Relaxed crystal structures

Nb2Co3Ga2 (R3m), relaxed in r2SCAN:
{"group": "R3m", "cell": {"a": 4.115, "c": 20.04}, "sites": [["Nb", "3a", 0, 0, 0], ["Nb", "3a", 0, 0, 0.4896], ["Co", "3a", 0, 0, 0.1233], ["Co", "3a", 0, 0, 0.6187], ["Co", "3a", 0, 0, 0.871], ["Ga", "3a", 0, 0, 0.25], ["Ga", "3a", 0, 0, 0.7424]]}

Mn2CoGa (F-43m), relaxed in r2SCAN:
{"group": "F-43m", "cell": {"a": 5.876}, "sites": [["Mn", "4a", 0, 0, 0], ["Mn", "4c", 0.25, 0.25, 0.25], ["Co", "4b", 0.5, 0.5, 0.5], ["Ga", "4d", 0.75, 0.75, 0.75]]}

Mn2CoGa (P4122), relaxed in r2SCAN:
{"group": "P4_122", "cell": {"a": 5.99, "c": 5.83}, "sites": [["Mn", "4a", 0, 0.7634, 0], ["Mn", "4b", 0.5, 0.2451, 0], ["Co", "4a", 0, 0.2483, 0], ["Ga", "4b", 0.5, 0.7696, 0]]}

Mn4Co2ZnGa (C2), relaxed in r2SCAN:
{"group": "C2", "cell": {"a": 8.432, "b": 8.426, "c": 5.846, "beta": 89.64}, "sites": [["Mn", "4c", 0.3797, 0.62, 0.1262], ["Mn", "4c", 0.3825, 0.3816, 0.3762], ["Mn", "4c", 0.3721, 0.1286, 0.1248], ["Mn", "4c", 0.8716, 0.3725, 0.3749], ["Co", "4c", 0.1241, 0.8772, 0.1239], ["Co", "4c", 0.1233, 0.1244, 0.3743], ["Ga", "4c", 0.6344, 0.8689, 0.1284], ["Zn", "4c", 0.1292, 0.6322, 0.3774]]}

Mn4Co2GaGe (C2), relaxed in r2SCAN:
{"group": "C2", "cell": {"a": 5.935, "b": 8.281, "c": 8.589, "beta": 90.5}, "sites": [["Mn", "4c", 0.3777, 0.6337, 0.1308], ["Mn", "4c", 0.3753, 0.3709, 0.368], ["Mn", "4c", 0.3788, 0.118, 0.1363], ["Mn", "4c", 0.8789, 0.3939, 0.3649], ["Co", "4c", 0.1112, 0.8789, 0.1247], ["Co", "4c", 0.1079, 0.1297, 0.3741], ["Ga", "4c", 0.6508, 0.8713, 0.1093], ["Ge", "4c", 0.1622, 0.6371, 0.3872]]}

Mn4Co2GaAl (P1), relaxed in r2SCAN:
{"group": "P1", "cell": {"a": 5.136, "b": 6.555, "c": 6.564, "alpha": 78.26, "beta": 81.28, "gamma": 80.09}, "sites": [["Mn", "1a", 0, 0, 0], ["Mn", "1a", 0.0084, 0.5083, 0.4975], ["Mn", "1a", 0.2408, 0.2363, 0.2462], ["Mn", "1a", 0.2634, 0.7429, 0.7238], ["Mn", "1a", 0.6284, 0.8798, 0.3667], ["Mn", "1a", 0.6478, 0.3807, 0.8642], ["Mn", "1a", 0.8743, 0.5957, 0.1057], ["Mn", "1a", 0.8855, 0.1209, 0.5909], ["Co", "1a", 0.1334, 0.8659, 0.363], ["Co", "1a", 0.1432, 0.3629, 0.8543], ["Co", "1a", 0.3738, 0.1162, 0.6188], ["Co", "1a", 0.7475, 0.2436, 0.2319], ["Ga", "1a", 0.3529, 0.6139, 0.1119], ["Ga", "1a", 0.501, 0.0157, 0.9871], ["Al", "1a", 0.518, 0.4719, 0.4857], ["Al", "1a", 0.7635, 0.7595, 0.738]]}

Mn2CoGa (Ama2), relaxed in r2SCAN:
{"group": "Ama2", "cell": {"a": 3.115, "b": 16.465, "c": 8.234}, "sites": [["Ga", "4b", 0.25, 0.0665, 0.99], ["Ga", "4b", 0.25, 0.1951, 0.2592], ["Co", "4b", 0.25, 0.0611, 0.4938], ["Co", "4b", 0.25, 0.1856, 0.7567], ["Mn", "4b", 0.25, 0.3182, 0.0109], ["Mn", "4b", 0.25, 0.307, 0.5023], ["Mn", "4b", 0.25, 0.4365, 0.2355], ["Mn", "4b", 0.25, 0.4367, 0.7529]]}

Mn4Co2GaSi (C2), relaxed in r2SCAN:
{"group": "C2", "cell": {"a": 8.227, "b": 5.843, "c": 8.505, "beta": 89.9}, "sites": [["Mn", "4c", 0.3685, 0.619, 0.1207], ["Mn", "4c", 0.3697, 0.3671, 0.3846], ["Mn", "4c", 0.3864, 0.1191, 0.116], ["Mn", "4c", 0.8886, 0.3801, 0.3876], ["Co", "4c", 0.1255, 0.8818, 0.127], ["Co", "4c", 0.1258, 0.104, 0.3762], ["Ga", "4c", 0.6304, 0.8447, 0.1393], ["Si", "4c", 0.1365, 0.6548, 0.3577]]}

CoGaN2 (I-42d), relaxed in r2SCAN:
{"group": "I-42d", "cell": {"a": 4.489, "c": 8.738}, "sites": [["Co", "4a", 0, 0, 0], ["Ga", "4b", 0, 0, 0.5], ["N", "8d", 0.2446, 0.25, 0.125]]}

Mn5Co2Ga (Pmn21), relaxed in r2SCAN:
{"group": "Pmn2_1", "cell": {"a": 4.203, "b": 5.854, "c": 8.468}, "sites": [["Mn", "2a", 0, 0.3701, 0], ["Mn", "2a", 0, 0.875, 0.5045], ["Mn", "2a", 0, 0.1201, 0.752], ["Mn", "2a", 0, 0.126, 0.2485], ["Mn", "2a", 0, 0.6237, 0.2487], ["Co", "2a", 0, 0.877, -0.0019], ["Co", "2a", 0, 0.6206, 0.751], ["Ga", "2a", 0, 0.3695, 0.5014]]}

Mn5Co2Ga (Pmn21), relaxed in r2SCAN:
{"group": "Pmn2_1", "cell": {"a": 3.215, "b": 8.171, "c": 7.942}, "sites": [["Mn", "2a", 0, 0.8772, 0.4991], ["Mn", "2a", 0, 0.3761, 0], ["Mn", "2a", 0, 0.1189, 0.2558], ["Mn", "2a", 0, 0.6297, 0.2459], ["Mn", "2a", 0, 0.6325, 0.7621], ["Co", "2a", 0, 0.3746, 0.5026], ["Co", "2a", 0, 0.1307, 0.7577], ["Ga", "2a", 0, 0.8647, 0.0191]]}

Mn5Co2Ga (Pmn21), relaxed in r2SCAN:
{"group": "Pmn2_1", "cell": {"a": 4.092, "b": 6.139, "c": 8.351}, "sites": [["Mn", "2a", 0, 0.3886, 0], ["Mn", "2a", 0, 0.366, 0.5161], ["Mn", "2a", 0, 0.1087, 0.7668], ["Mn", "2a", 0, 0.1326, 0.2431], ["Mn", "2a", 0, 0.6118, 0.2539], ["Co", "2a", 0, 0.8486, 0.0059], ["Co", "2a", 0, 0.6358, 0.7509], ["Ga", "2a", 0, 0.891, 0.5037]]}
